Relaxed point defects in NaAg3TiSe4 (P-43m)

Each is one defect in a periodic cell, named by the atoms that it adds and removes. Nearby atoms may have rearranged, and its site needn't be the most stable one. Unless it was free, the lattice is the bulk crystal's, which may come from another functional.

Na in place of one Ti atom (Ag18Na7Se24Ti5, charge -3), relaxed in r2SCAN+rVV10:
54
Lattice="-6.1895 -6.1895 6.1895 -6.1895 6.1895 6.1895 -6.1895 0 -12.3789" pbc="T T T"
Se -7.865 -1.681 -10.661
Ti -9.296 -3.089 -9.259
Se -7.883 1.709 -7.935
Se -10.685 -1.69 -7.828
Na -6.071 0.123 -6.327
Ag -9.278 3.068 -6.189
Na -12.297 -0.061 -6.104
Ag -9.267 -3.081 -6.034
Se -10.896 -4.693 -4.709
Se -7.64 -1.466 -4.719
Se -10.687 1.648 -4.498
Ag -12.243 -3.084 -3.096
Na -9.29 -3.071 -3.095
Ag -6.34 -3.091 -3.093
Ag -9.282 -0.145 -3.099
Ag -3.113 0.002 -3.058
Ag -12.369 3.048 -3.067
Ti -9.284 3.077 -3.095
Ag -6.204 3.054 -3.12
Se -4.527 -1.706 -1.678
Se -7.883 1.647 -1.689
Se -14.11 1.698 -1.666
Se -10.67 4.496 -1.699
Se -10.93 -1.461 -1.475
Ag -9.312 -3.078 -0.151
Na -6.267 -0.066 -0.085
Ag -9.291 3.064 0.004
Na -12.496 0.127 0.137
Se -7.887 -1.686 1.636
Se -4.541 1.658 1.619
Se -10.656 -4.492 1.668
Se -14.092 -1.686 1.701
Se -10.69 1.708 1.749
Se -7.877 4.496 1.707
Ti -3.103 3.083 3.047
Ti -9.272 -3.089 3.065
Ag -6.19 -3.019 3.091
Ag -9.234 0.006 3.09
Ag -3.143 0.004 3.103
Ag -15.482 0.127 3.095
Ti -9.273 3.084 3.138
Ag -6.189 3.061 3.09
Se -7.852 -4.486 4.5
Se -10.703 -1.68 4.471
Se -4.502 4.492 4.479
Se -7.835 1.664 4.571
Se -13.875 1.495 4.711
Na -6.263 6.094 6.115
Ag -9.292 -3.068 6.168
Ag -9.28 3.127 6.206
Na -12.307 -0.091 6.258
Se -7.859 -1.703 7.861
Se -10.716 1.704 7.874
Ag -9.267 0.003 9.249

Na in place of one Ti atom (Ag18Na7Se24Ti5, charge -2, atomic moments summing to 0.7 μB), relaxed in r2SCAN+rVV10:
54
Lattice="-6.1895 -6.1895 6.1895 -6.1895 6.1895 6.1895 -6.1895 0 -12.3789" pbc="T T T"
Se -7.859 -1.678 -10.666
Ti -9.285 -3.088 -9.263
Se -7.873 1.712 -7.911
Se -10.687 -1.693 -7.831
Na -6.081 0.099 -6.317
Ag -9.283 3.074 -6.182
Ag -9.263 -3.078 -6.054
Na -12.326 -0.052 -6.122
Se -10.87 -4.674 -4.698
Se -7.665 -1.501 -4.685
Se -14.052 -1.709 -4.514
Se -10.69 1.642 -4.493
Ag -12.264 -3.098 -3.101
Na -9.298 -3.079 -3.087
Ag -6.312 -3.09 -3.086
Ag -9.279 -0.143 -3.108
Ag -3.117 0.004 -3.077
Ag -12.366 3.059 -3.066
Ti -9.286 3.077 -3.094
Ag -6.209 3.058 -3.119
Se -4.52 -1.705 -1.676
Se -7.889 1.64 -1.693
Se -14.093 1.7 -1.663
Se -10.667 4.512 -1.7
Se -10.913 -1.478 -1.499
Ag -9.311 -3.088 -0.134
Na -6.256 -0.055 -0.068
Ag -9.285 3.074 -0.002
Na -12.494 0.11 0.137
Se -7.886 -1.696 1.639
Se -4.532 1.659 1.639
Se -10.673 -4.487 1.657
Se -14.097 -1.678 1.707
Se -10.691 1.711 1.727
Se -7.874 4.503 1.699
Ti -9.282 -3.089 3.068
Ag -6.19 -3.037 3.092
Ag -9.248 0.003 3.082
Ag -3.123 0.003 3.109
Ag -15.485 0.13 3.1
Ti -9.272 3.088 3.124
Ag -6.189 3.069 3.087
Ti -3.105 3.084 3.062
Se -7.869 -4.488 4.496
Se -10.708 -1.68 4.472
Se -7.844 1.665 4.548
Se -4.504 4.494 4.488
Se -13.885 1.513 4.685
Na -6.266 6.114 6.108
Ag -9.3 -3.071 6.172
Ag -9.269 3.119 6.202
Na -12.293 -0.075 6.261
Se -10.7 1.701 7.88
Ag -9.265 0.001 9.265

Ag in place of one Se atom (Ag19Na6Se23Ti6, charge +1), relaxed in r2SCAN+rVV10:
54
Lattice="-6.1895 -6.1895 6.1895 -6.1895 6.1895 6.1895 -6.1895 0 -12.3789" pbc="T T T"
Ag -9.31 -0.048 -9.242
Se -7.861 1.641 -7.864
Se -10.702 -1.737 -7.81
Ag -9.139 -3.017 -6.199
Na -12.363 -0.006 -6.166
Na -6.122 0.068 -6.188
Ag -9.265 3.095 -6.196
Ag -10.786 -4.481 -4.558
Se -14.018 -1.746 -4.53
Se -7.81 -1.633 -4.463
Se -10.701 1.716 -4.506
Se -14.065 4.483 -4.464
Ag -15.413 -0.046 -3.115
Ag -9.264 0.08 -3.101
Ag -3.128 0.058 -3.119
Ti -15.476 3.052 -3.064
Ti -9.286 3.143 -3.103
Ti -9.136 -2.95 -2.963
Ag -12.376 3.089 -3.045
Ag -12.419 -2.987 -2.923
Se -16.855 -1.704 -1.706
Se -4.462 -1.656 -1.653
Se -14.048 1.64 -1.651
Se -7.861 1.752 -1.676
Se -10.699 4.575 -1.697
Se -7.824 -4.453 -1.64
Se -10.639 -1.626 -1.648
Na -6.223 0.016 -0.034
Ag -9.276 3.173 -0.002
Ag -9.255 -3.053 0.063
Na -12.359 0.047 0.06
Se -10.718 -4.437 1.694
Se -14.081 -1.621 1.662
Se -7.828 -1.643 1.721
Se -4.491 1.617 1.669
Se -10.643 1.704 1.678
Se -7.845 4.552 1.709
Ag -6.149 3.058 3.033
Ti -9.271 -3.052 3.115
Ag -6.177 -3.114 3.097
Ag -12.387 -3.001 3.105
Ag -15.412 0.046 3.142
Ag -9.246 0.035 3.132
Ti -3.081 3.045 3.076
Ag -12.301 3.095 3.096
Ti -9.253 3.116 3.104
Se -7.868 -4.484 4.525
Se -10.68 -1.637 4.531
Se -7.831 1.73 4.538
Na -7.168 5.193 5.208
Ag -9.322 -3.112 6.191
Na -12.337 -0.007 6.211
Ag -9.322 3.056 6.239
Se -10.696 1.632 7.909

Ag in place of one Se atom (Ag19Na6Se23Ti6, charge -1), loosely relaxed in r2SCAN+rVV10:
54
Lattice="-6.1895 -6.1895 6.1895 -6.1895 6.1895 6.1895 -6.1895 0 -12.3789" pbc="T T T"
Ag -6.242 0.049 -9.603
Ti -9.241 3.019 -9.237
Ag -9.267 -0.085 -9.069
Se -7.837 1.735 -7.776
Se -10.71 -1.838 -7.689
Na -11.932 -5.761 -6.353
Na -6.109 0.094 -6.189
Na -12.366 -0.041 -6.089
Ag -9.34 3.17 -6.139
Ag -9.544 -3.363 -5.771
Se -7.683 -1.488 -4.45
Se -13.851 -1.912 -4.431
Se -10.799 1.797 -4.42
Ag -11.725 -3.567 -3.953
Ti -9.055 -2.846 -3.08
Ag -15.154 -0.083 -3.07
Ag -3.201 0.021 -3.143
Ag -9.336 0.098 -3.053
Ti -9.329 3.21 -3.068
Ti -15.516 2.98 -2.989
Ag -12.433 3.19 -2.838
Se -8.002 -4.656 -1.875
Se -10.848 -1.758 -1.89
Se -7.808 1.809 -1.745
Se -4.46 -1.718 -1.623
Se -10.61 4.664 -1.64
Se -14.114 1.698 -1.443
Ag -9.332 -3.105 -0.115
Na -6.213 0.034 -0.062
Na -12.324 -0.097 -0.017
Ag -9.278 3.098 -0.001
Se -7.847 -1.729 1.623
Se -10.769 -4.385 1.692
Se -14.255 -1.43 1.713
Se -4.458 1.568 1.734
Se -10.655 1.666 1.696
Se -7.875 4.541 1.689
Ag -15.991 0.649 2.253
Ag -12.421 -2.784 3.027
Ag -6.152 3.096 3.023
Ti -9.28 -3.064 3.095
Ag -6.18 -3.123 3.094
Ag -9.184 -0.009 3.083
Ti -9.242 3.089 3.114
Ag -12.334 3.031 3.168
Se -7.913 -4.535 4.483
Se -7.796 1.683 4.515
Se -10.627 -1.63 4.563
Na -12.461 0.065 6.114
Ag -9.389 2.877 6.225
Ag -9.254 -3.124 6.253
Se -7.981 4.377 7.901
Se -10.693 1.482 7.992
Se -10.662 -1.653 10.618

Ag in place of one Se atom (Ag19Na6Se23Ti6, charge -3), relaxed in r2SCAN+rVV10:
54
Lattice="-6.1895 -6.1895 6.1895 -6.1895 6.1895 6.1895 -6.1895 0 -12.3789" pbc="T T T"
Ag -9.281 -0.002 -9.258
Se -7.708 1.729 -8.075
Se -10.633 -1.721 -7.791
Se -10.76 4.466 -7.74
Na -6.286 -0.065 -6.218
Ag -9.233 2.843 -6.218
Na -12.404 -0.12 -6.142
Na -11.774 -5.59 -6.013
Ag -9.533 -3.36 -5.927
Se -7.803 -1.652 -4.459
Se -10.731 1.526 -4.46
Se -14.012 4.525 -4.516
Se -14.075 -1.761 -4.419
Ag -11.736 -2.903 -4.349
Ti -9.304 -3.149 -3.087
Ti -9.325 2.98 -3.094
Ti -15.451 3.105 -3.101
Ag -6.252 3.059 -3.105
Ag -15.516 -0.038 -3.008
Ag -3.099 0.002 -3.047
Ag -12.372 3.066 -3.045
Ag -6.263 -3.14 -2.945
Ag -9.279 -0.111 -2.932
Ag -11.343 -5.158 -2.832
Se -10.648 4.679 -1.904
Se -7.899 -4.678 -1.648
Se -10.802 -1.755 -1.619
Se -4.51 -1.693 -1.631
Se -14.117 1.706 -1.615
Se -7.901 1.689 -1.572
Ag -9.497 3.196 -0.058
Ag -9.24 -3.131 -0.031
Na -12.469 -0.09 -0.038
Na -6.267 -0.069 -0.011
Se -10.706 -4.524 1.697
Se -14.173 -1.735 1.668
Se -7.881 -1.721 1.736
Se -4.639 1.629 1.707
Se -10.78 1.707 1.691
Se -7.949 4.491 1.666
Ag -15.261 0.62 1.833
Ti -9.311 -3.123 3.135
Ag -9.361 -0.013 3.067
Ti -9.339 3.076 3.105
Ag -6.257 3.142 3.132
Ti -3.217 3.063 3.138
Ag -6.179 -3.099 3.201
Se -10.758 -1.7 4.523
Se -7.909 1.641 4.507
Se -7.892 -4.516 4.601
Na -12.417 0.009 6.217
Ag -9.253 3.091 6.224
Ag -9.369 -3.081 6.258
Se -10.714 1.668 7.892

Ag in place of one Se atom (Ag19Na6Se23Ti6, charge -2, atomic moments summing to 0.8 μB), relaxed in r2SCAN+rVV10:
54
Lattice="-6.1895 -6.1895 6.1895 -6.1895 6.1895 6.1895 -6.1895 0 -12.3789" pbc="T T T"
Se -7.878 -1.663 -10.661
Ag -9.316 -0.038 -9.147
Se -7.726 1.715 -8.028
Se -10.735 4.468 -7.8
Se -10.679 -1.795 -7.724
Na -6.27 -0.044 -6.17
Ag -9.251 2.904 -6.219
Na -11.828 -5.734 -6.006
Ag -9.507 -3.406 -5.932
Se -14.036 -1.795 -4.453
Se -7.825 -1.619 -4.464
Se -10.741 1.572 -4.474
Ag -11.751 -3.03 -4.305
Ti -9.281 -3.086 -3.088
Ag -3.148 -0.002 -3.05
Ti -9.337 3.039 -3.103
Ti -15.465 3.07 -3.076
Ag -6.243 3.135 -3.079
Ag -6.255 -3.144 -2.999
Ag -15.452 -0.056 -3.036
Ag -12.39 3.081 -3.043
Ag -9.29 -0.051 -2.937
Ag -11.323 -5.197 -2.763
Se -10.683 4.689 -1.862
Se -7.952 -4.665 -1.711
Se -10.825 -1.73 -1.673
Se -4.528 -1.714 -1.63
Se -14.108 1.687 -1.602
Se -7.899 1.736 -1.588
Ag -9.316 -3.134 -0.042
Na -12.403 -0.07 -0.025
Na -6.272 -0.041 -0.015
Ag -9.445 3.237 -0.041
Se -14.153 -1.694 1.646
Se -10.74 -4.502 1.712
Se -7.882 -1.748 1.702
Se -4.598 1.592 1.724
Se -10.748 1.712 1.671
Se -7.929 4.522 1.687
Ag -15.242 0.649 1.844
Ag -9.321 -0.012 3.043
Ti -9.304 -3.123 3.131
Ti -3.172 3.035 3.128
Ti -9.327 3.089 3.102
Ag -6.235 3.116 3.098
Ag -6.188 -3.129 3.169
Se -10.71 -1.679 4.531
Se -7.905 1.657 4.499
Se -7.898 -4.544 4.572
Ag -9.353 -3.127 6.248
Na -6.245 -0.059 6.211
Na -12.433 0.032 6.178
Ag -9.264 3.079 6.232
Se -10.703 1.633 7.897

Ag in place of one Ti atom (Ag19Na6Se24Ti5, charge -3), loosely relaxed in r2SCAN+rVV10:
54
Lattice="-6.1895 -6.1895 6.1895 -6.1895 6.1895 6.1895 -6.1895 0 -12.3789" pbc="T T T"
Se -7.862 -1.685 -10.649
Ti -9.295 -3.086 -9.249
Se -7.862 1.727 -7.949
Se -10.673 -1.697 -7.803
Na -6.017 0.177 -6.392
Ag -9.276 3.053 -6.184
Na -12.31 -0.054 -6.114
Ag -9.26 -3.07 -5.93
Se -7.588 -1.418 -4.761
Se -10.926 -4.736 -4.749
Se -14.031 -1.704 -4.508
Se -10.679 1.62 -4.488
Ag -12.153 -3.08 -3.107
Ag -9.302 -3.087 -3.086
Ag -6.449 -3.082 -3.085
Ag -9.283 -0.251 -3.104
Ag -15.443 0.007 -3.121
Ag -3.128 0.006 -3.062
Ag -12.362 3.032 -3.058
Ag -6.208 3.036 -3.125
Ti -9.284 3.063 -3.097
Se -4.547 -1.71 -1.689
Se -7.895 1.618 -1.702
Se -10.655 4.502 -1.712
Se -14.122 1.714 -1.64
Se -10.976 -1.422 -1.437
Ag -9.308 -3.072 -0.241
Na -6.258 -0.055 -0.083
Ag -9.297 3.047 -0.002
Na -12.546 0.17 0.195
Se -10.643 -4.477 1.645
Se -7.893 -1.69 1.613
Se -4.531 1.659 1.62
Se -14.102 -1.685 1.712
Se -7.887 4.491 1.707
Se -10.718 1.73 1.763
Ti -9.27 -3.085 3.054
Ag -6.189 -2.995 3.09
Ag -9.241 0.011 3.065
Ag -3.138 0.004 3.121
Ag -15.474 0.203 3.094
Ti -9.281 3.087 3.14
Ag -6.189 3.059 3.089
Se -7.853 -4.48 4.493
Se -10.704 -1.681 4.458
Se -4.496 4.488 4.48
Se -7.846 1.664 4.566
Se -13.835 1.45 4.754
Na -6.308 6.048 6.075
Ag -9.286 -3.052 6.168
Ag -9.286 3.141 6.204
Na -12.26 -0.144 6.312
Se -10.712 1.709 7.883
Ti -9.287 -3.103 9.234

Ag in place of one Ti atom (Ag19Na6Se24Ti5, charge -2, atomic moments summing to 0.7 μB), loosely relaxed in r2SCAN+rVV10:
54
Lattice="-6.1895 -6.1895 6.1895 -6.1895 6.1895 6.1895 -6.1895 0 -12.3789" pbc="T T T"
Se -7.852 -1.677 -10.66
Ti -9.286 -3.083 -9.257
Se -7.867 1.711 -7.901
Se -10.692 -1.683 -7.833
Na -6.07 0.09 -6.33
Ag -9.29 3.068 -6.175
Ag -9.271 -3.071 -6.062
Na -12.345 -0.034 -6.134
Se -10.866 -4.671 -4.71
Se -7.662 -1.527 -4.68
Se -14.044 -1.703 -4.509
Se -10.684 1.621 -4.487
Ag -12.258 -3.114 -3.104
Ag -9.294 -3.072 -3.09
Ag -6.3 -3.093 -3.073
Ag -9.286 -0.193 -3.096
Ag -15.453 0.003 -3.113
Ag -3.114 0.009 -3.087
Ag -12.361 3.048 -3.07
Ag -6.214 3.046 -3.114
Ti -9.287 3.062 -3.092
Se -4.515 -1.693 -1.677
Se -7.893 1.617 -1.695
Se -14.093 1.701 -1.66
Se -10.664 4.505 -1.704
Se -10.937 -1.486 -1.488
Ag -9.315 -3.087 -0.145
Na -6.225 -0.036 -0.051
Ag -9.278 3.067 -0.007
Na -12.517 0.112 0.158
Se -7.889 -1.687 1.628
Se -4.52 1.667 1.646
Se -10.678 -4.49 1.65
Se -14.105 -1.683 1.717
Se -10.694 1.712 1.723
Se -7.874 4.503 1.693
Ti -9.286 -3.085 3.055
Ag -6.194 -3.028 3.085
Ag -9.254 0.004 3.078
Ag -3.114 0.007 3.115
Ag -15.489 0.152 3.106
Ti -9.276 3.092 3.12
Ag -6.187 3.076 3.09
Se -7.873 -4.478 4.489
Se -10.714 -1.682 4.465
Se -7.851 1.671 4.544
Se -4.499 4.496 4.493
Se -13.879 1.52 4.688
Na -6.286 6.113 6.087
Ag -9.299 -3.058 6.171
Ag -9.267 3.13 6.203
Na -12.281 -0.079 6.267
Se -10.699 1.707 7.88
Ti -9.282 -3.101 9.258

Ti in place of one Se atom (Ag18Na6Se23Ti7, charge +2, atomic moments summing to 1.7 μB), relaxed in r2SCAN+rVV10:
54
Lattice="-6.1895 -6.1895 6.1895 -6.1895 6.1895 6.1895 -6.1895 0 -12.3789" pbc="T T T"
Se -7.919 -1.686 -10.578
Ti -9.327 -3.115 -9.184
Ag -9.303 -0.014 -9.049
Se -7.642 1.786 -8.061
Se -10.701 -1.812 -7.674
Ag -9.184 3.115 -6.332
Na -6.48 0.095 -6.193
Ag -9.871 -3.664 -5.683
Se -8.015 -1.693 -4.688
Se -13.822 -1.814 -4.589
Se -10.732 1.806 -4.598
Ag -11.838 -3.637 -3.696
Ag -6.145 -2.914 -3.364
Ag -15.162 -0.017 -3.179
Ag -9.327 0.098 -3.165
Ag -3.236 0.078 -3.203
Ti -9.375 3.222 -3.209
Ti -9.202 -2.904 -3.059
Ag -12.489 2.958 -3.022
Se -10.804 4.869 -1.912
Se -10.798 -1.698 -1.819
Se -7.922 1.891 -1.807
Se -4.522 -1.666 -1.728
Se -14.203 1.721 -1.447
Ag -9.371 -3.081 -0.083
Na -12.326 0.048 -0.098
Na -6.225 0.13 -0.092
Ag -9.284 3.388 -0.136
Ag -9.352 -6.067 -0.03
Se -7.84 -1.702 1.536
Se -10.638 1.821 1.504
Se -10.893 -4.386 1.613
Se -14.316 -1.31 1.615
Se -4.397 1.605 1.612
Se -7.791 4.644 1.641
Ti -15.778 0.385 2.807
Ag -9.214 0.083 2.885
Ti -9.291 -3.033 2.983
Ag -12.511 -2.716 3.034
Ag -6.076 3.023 3.004
Ti -9.278 3.179 3.008
Ag -6.165 -3.033 3.07
Se -14.068 1.557 4.311
Se -7.929 -4.464 4.383
Se -10.626 -1.568 4.388
Se -7.882 1.787 4.414
Na -6.997 5.326 5.343
Ag -9.258 -3.031 6.122
Na -6.228 0.037 6.094
Na -12.129 0.038 6.166
Ag -9.319 3.112 6.22
Se -10.648 1.639 7.933
Ti -9.172 -3.106 9.144
Se -10.572 -1.661 10.53

Ti in place of one Se atom (Ag18Na6Se23Ti7, charge +4), relaxed in r2SCAN+rVV10:
54
Lattice="-6.1895 -6.1895 6.1895 -6.1895 6.1895 6.1895 -6.1895 0 -12.3789" pbc="T T T"
Ti -9.085 2.911 -9.296
Ag -9.121 -0.07 -9.133
Se -7.549 1.634 -7.956
Se -10.444 4.306 -7.914
Se -10.83 -1.851 -7.495
Ag -8.942 3.021 -6.156
Na -12.306 0.423 -6.122
Na -6.081 -0.021 -6.004
Ag -9.692 -3.774 -5.57
Se -13.659 -1.848 -4.623
Se -7.955 -1.725 -4.613
Se -10.653 1.85 -4.462
Se -14.118 4.307 -4.278
Ag -11.749 -3.769 -3.515
Ag -3.203 0.022 -3.077
Ag -9.28 0.078 -3.085
Ti -9.274 3.291 -3.079
Ti -9.127 -2.925 -2.956
Ag -15.287 -0.077 -2.918
Ti -15.485 2.91 -2.905
Ag -12.349 3.041 -2.774
Se -7.911 -4.561 -1.765
Se -10.77 -1.746 -1.741
Se -7.891 1.858 -1.676
Se -10.68 4.773 -1.741
Se -4.527 -1.682 -1.62
Se -14.134 1.654 -1.361
Na -6.28 0.081 -0.094
Ag -9.277 -3.114 0.012
Ag -9.276 3.362 -0.004
Na -12.197 -0.027 0.1
Se -7.81 -1.694 1.703
Se -14.111 -1.43 1.705
Se -4.344 1.523 1.714
Se -10.566 1.765 1.663
Se -10.684 -4.371 1.823
Se -7.793 4.633 1.785
Ag -15.849 0.397 2.727
Ag -6.062 3.041 2.951
Ag -12.352 3.096 3.015
Ag -6.142 -3.109 3.075
Ti -9.231 -3.002 3.149
Ag -12.408 -2.846 3.141
Ag -9.16 0.084 3.104
Ti -9.24 3.169 3.124
Se -10.573 -1.591 4.563
Se -7.803 1.817 4.558
Se -7.695 -4.542 4.704
Na -7.02 4.893 5.349
Na -12.411 0.018 6.135
Ti -6.206 -3.212 6.168
Ag -9.295 -3.072 6.248
Ag -9.43 3.013 6.299
Se -10.65 1.497 8.043

Ti in place of one Se atom (Ag18Na6Se23Ti7, charge -2, atomic moments summing to 3.3 μB), relaxed in r2SCAN+rVV10:
54
Lattice="-6.1895 -6.1895 6.1895 -6.1895 6.1895 6.1895 -6.1895 0 -12.3789" pbc="T T T"
Se -7.852 -1.628 -10.631
Ti -6.363 -0.124 -9.222
Ag -9.457 -0.082 -9.07
Se -7.696 1.585 -7.928
Se -10.721 -1.876 -7.615
Na -11.811 -5.721 -6.417
Ag -9.282 3.022 -6.236
Na -12.409 -0.06 -6.12
Na -6.2 0.127 -5.935
Ag -9.509 -3.464 -5.753
Se -13.719 -1.999 -4.474
Se -10.786 1.696 -4.514
Se -7.747 -1.574 -4.417
Ag -11.718 -3.747 -3.995
Ag -15.128 -0.153 -3.164
Ti -9.356 3.264 -3.177
Ag -3.201 0.075 -3.119
Ti -9.101 -2.917 -3.004
Ag -9.339 0.072 -2.995
Ti -15.444 2.999 -2.953
Ag -12.41 3.024 -2.891
Se -7.981 -4.703 -1.792
Se -10.859 -1.782 -1.826
Se -7.894 1.869 -1.684
Se -10.775 4.842 -1.73
Se -4.468 -1.651 -1.603
Se -14.083 1.598 -1.45
Ag -9.283 -3.066 -0.071
Na -6.308 0.069 -0.134
Na -12.254 -0.066 -0.015
Ag -9.379 3.243 -0.009
Se -14.21 -1.448 1.571
Se -4.551 1.547 1.62
Se -10.762 -4.327 1.722
Se -7.82 -1.672 1.653
Se -10.689 1.753 1.7
Se -7.903 4.608 1.675
Ag -15.944 0.528 2.27
Ti -3.121 2.981 3.036
Ag -6.172 3.123 2.969
Ag -6.131 -3.118 3.066
Ti -9.255 -3.021 3.112
Ag -12.455 -2.767 3.077
Ag -9.211 0.056 3.065
Ti -9.261 3.159 3.114
Ag -12.358 3.037 3.276
Se -7.883 -4.503 4.475
Se -7.808 1.745 4.494
Se -10.619 -1.587 4.56
Ag -9.232 -3.078 6.228
Na -12.39 0.098 6.157
Ag -9.312 3.006 6.229
Se -10.625 1.521 7.925
Se -10.643 -1.694 10.613

Ti in place of one Se atom (Ag18Na6Se23Ti7, charge +3, atomic moments summing to 0.9 μB), loosely relaxed in r2SCAN+rVV10:
54
Lattice="-6.1895 -6.1895 6.1895 -6.1895 6.1895 6.1895 -6.1895 0 -12.3789" pbc="T T T"
Ti -9.106 2.907 -9.274
Ag -9.169 -0.089 -9.119
Se -7.58 1.614 -7.949
Se -10.454 4.335 -7.895
Se -10.742 -1.876 -7.555
Ag -8.964 3.023 -6.157
Na -12.295 0.323 -6.124
Na -6.091 -0.029 -6.036
Ag -9.684 -3.705 -5.577
Se -7.92 -1.709 -4.571
Se -13.719 -1.874 -4.543
Se -10.652 1.819 -4.464
Se -14.089 4.332 -4.284
Ag -11.756 -3.716 -3.493
Ag -3.197 0.009 -3.104
Ag -9.265 0.079 -3.074
Ti -9.274 3.268 -3.081
Ag -15.274 -0.094 -2.971
Ti -9.125 -2.934 -2.946
Ti -15.459 2.906 -2.923
Ag -12.347 3.034 -2.787
Se -10.67 4.762 -1.757
Se -7.901 -4.561 -1.738
Se -10.746 -1.72 -1.72
Se -7.88 1.853 -1.665
Se -4.494 -1.68 -1.608
Se -14.128 1.63 -1.387
Na -6.265 0.079 -0.084
Ag -9.265 -3.093 0.021
Ag -9.28 3.348 -0.007
Na -12.223 -0.027 0.102
Se -7.809 -1.675 1.712
Se -14.127 -1.441 1.714
Se -4.371 1.528 1.72
Se -10.574 1.765 1.672
Se -10.689 -4.376 1.799
Se -7.786 4.607 1.781
Ag -15.872 0.439 2.697
Ag -6.058 3.048 3.005
Ag -6.122 -3.107 3.069
Ti -9.247 -2.992 3.134
Ag -12.409 -2.86 3.133
Ag -9.174 0.08 3.117
Ag -12.339 3.089 3.055
Ti -9.232 3.156 3.132
Se -7.77 -4.524 4.622
Se -10.595 -1.595 4.564
Se -7.796 1.792 4.564
Na -7.021 4.974 5.348
Ti -6.245 -3.211 6.131
Na -12.41 0.032 6.146
Ag -9.299 -3.071 6.259
Ag -9.372 3.03 6.306
Se -10.64 1.507 8.01

Ti in place of one Se atom (Ag18Na6Se23Ti7, charge -1, atomic moments summing to 4 μB), relaxed in r2SCAN+rVV10:
54
Lattice="-6.1895 -6.1895 6.1895 -6.1895 6.1895 6.1895 -6.1895 0 -12.3789" pbc="T T T"
Se -7.851 -1.66 -10.621
Ti -6.329 -0.056 -9.328
Ti -9.207 2.966 -9.326
Ag -9.417 -0.089 -9.032
Se -7.686 1.57 -7.864
Se -10.726 -1.884 -7.636
Ag -9.23 3.082 -6.186
Na -6.135 0.038 -5.889
Ag -9.558 -3.511 -5.777
Se -13.752 -1.933 -4.476
Se -7.858 -1.645 -4.497
Se -10.783 1.714 -4.516
Ag -11.74 -3.651 -4.008
Ag -15.143 -0.128 -3.135
Ag -3.204 0.069 -3.13
Ti -9.366 3.19 -3.149
Ti -9.156 -2.935 -2.98
Ag -9.355 0.052 -3.039
Ti -15.452 3.009 -2.943
Ag -12.406 3.024 -2.876
Se -7.99 -4.664 -1.77
Se -10.855 -1.76 -1.782
Se -16.78 -1.739 -1.78
Se -10.776 4.809 -1.773
Se -7.895 1.841 -1.718
Se -4.506 -1.655 -1.644
Se -14.088 1.614 -1.443
Na -18.063 0.368 -0.25
Na -6.278 0.075 -0.092
Ag -9.28 -3.058 -0.038
Na -12.285 -0.072 0.047
Ag -9.367 3.233 -0.036
Se -10.773 -4.32 1.73
Se -7.814 -1.668 1.67
Se -14.24 -1.415 1.652
Se -4.472 1.548 1.653
Se -10.679 1.747 1.681
Se -7.895 4.603 1.659
Ag -15.974 0.563 2.304
Ag -6.14 3.118 2.941
Ag -6.134 -3.149 3.05
Ti -9.258 -3.021 3.118
Ag -12.459 -2.746 3.085
Ag -9.21 0.061 3.075
Ti -9.265 3.165 3.094
Ag -12.392 3.046 3.193
Se -7.884 -4.513 4.474
Se -7.805 1.773 4.481
Se -10.617 -1.586 4.574
Ag -9.22 -3.082 6.228
Na -6.236 -0.031 6.201
Na -12.378 0.108 6.17
Ag -9.321 3.045 6.204
Se -10.585 1.547 7.921

Ti in place of one Na atom (Ag18Na5Se24Ti7, charge +3), relaxed in r2SCAN+rVV10:
54
Lattice="-6.1895 -6.1895 6.1895 -6.1895 6.1895 6.1895 -6.1895 0 -12.3789" pbc="T T T"
Se -8.001 1.852 -7.772
Ag -9.404 -3.152 -6.304
Ti -12.374 -6.121 -6.19
Na -6.187 -0.014 -6.163
Ag -9.4 3.303 -6.11
Se -10.953 -4.695 -4.758
Se -7.989 -1.824 -4.576
Se -10.689 1.678 -4.528
Se -14.153 -1.559 -4.374
Ag -12.302 3.287 -3.264
Ag -12.468 -3.162 -3.156
Ti -9.379 -3.216 -3.188
Ag -9.337 -0.092 -3.127
Ti -9.242 3.036 -3.076
Ti -15.573 -2.924 -2.975
Ag -15.556 0.17 -3.005
Ag -6.126 2.964 -3.014
Ag -2.967 -0.081 -2.944
Se -7.993 -4.626 -1.816
Se -4.604 -1.735 -1.755
Se -13.97 1.882 -1.823
Se -10.733 -1.844 -1.739
Se -7.88 1.548 -1.701
Se -10.646 4.468 -1.65
Se -17.1 -1.341 -1.449
Na -12.398 -0.016 -0.062
Ag -9.275 -3.203 -0.004
Ag -9.285 2.944 -0.004
Na -6.162 -0.012 0.052
Se -1.46 -1.347 1.438
Se -7.918 4.468 1.638
Se -7.827 -1.838 1.732
Se -13.957 -1.736 1.745
Se -10.681 1.545 1.695
Se -10.566 -4.621 1.804
Se -4.591 1.883 1.814
Ag -15.597 -0.082 2.931
Ti -2.985 -2.926 2.962
Ag -3 0.172 2.992
Ag -12.435 2.963 3.006
Ag -6.091 -3.157 3.144
Ag -9.223 -0.091 3.125
Ti -9.317 3.035 3.064
Ti -9.178 -3.215 3.175
Ag -6.258 3.29 3.254
Se -4.403 -1.559 4.362
Se -7.87 1.681 4.521
Se -10.568 -1.829 4.569
Se -7.601 -4.698 4.744
Ag -9.165 3.303 6.101
Na -12.373 -0.019 6.152
Na -6.187 -0.001 6.185
Ag -9.154 -3.156 6.295
Se -10.562 1.848 7.765
